Ra2LuMoO6 (Fm-3m)

The starting structure is a guess, made by putting other elements into another crystal's structure, with its cell estimated from like compounds, by learned potentials and a fit to DFT's volumes.

The geometry is from r2SCAN (our DFT code, 540 eV cutoff) under symmetry constraints. Values from PBEsol (our DFT code) and the machine-learned potential PET-MAD-S 1.6 follow a separate relaxation.

Computing times, on virtual CPUs of a shared AMD EPYC server
Method | k-points | One run
r2SCAN (our DFT code) | 6×6×6 | 30 s on 1 CPU
r2SCAN (VASP) | 6×6×6 | not given
PBEsol (our DFT code) | 6×6×6 | 25 s on 1 CPU
MGGAC (VASP) | 6×6×6 | not given
r2SCAN+D3(BJ) (our DFT code) | 6×6×6 | 15 s on 1 CPU
HSE06 (our DFT code) | 6×6×6 | 38 s on 8 CPUs
HISS (our DFT code) | 6×6×6 | 41 s on 8 CPUs
PET-MAD-S 1.6 | n/a | under 1 s on 1 CPU
One run is the wall time to compute the 10-atom cell from scratch, at fixed geometry with those k-points, plus any analysis of its bands, orbitals and charges, which differs between methods.

The density of states is a broadened average over interpolated bands, and can be 20% or more from the value at the Fermi level itself.

The crystal is cubic (Fm-3m). Its primitive cell in POSCAR format:
Ra2LuMoO6
1.0
0 4.2024 4.2024
4.2024 0 4.2024
4.2024 4.2024 0
O Mo Lu Ra
6 1 1 2
Direct
0.7358 0.2642 0.2642
0.2642 0.7358 0.7358
0.2642 0.7358 0.2642
0.7358 0.2642 0.7358
0.2642 0.2642 0.7358
0.7358 0.7358 0.2642
0.5 0.5 0.5
0 0 0
0.25 0.25 0.25
0.75 0.75 0.75

Property | r2SCAN | PBEsol | PET-MAD-S 1.6
Formation energy (eV/atom) | −3.004 | −2.837 | n/a
Volume per atom (Å³) | 14.84 | 14.55 | 14.93
Bulk modulus (GPa) | n/a | 154 | 120
Density of states at E_F (states/eV per atom) | 0.40 | 0.35 | n/a
Shear modulus (GPa) | n/a | 89 | 69
Debye temperature from elasticity (K) | n/a | 419 | 369
Highest phonon at Γ (cm⁻¹) | n/a | 748 | 656

It has no band gap in r2SCAN, and the states at the Fermi level are mainly Mo d. It has none in HSE06 or HISS either.

At 0 K, PBEsol finds no imaginary vibration at the zone centre.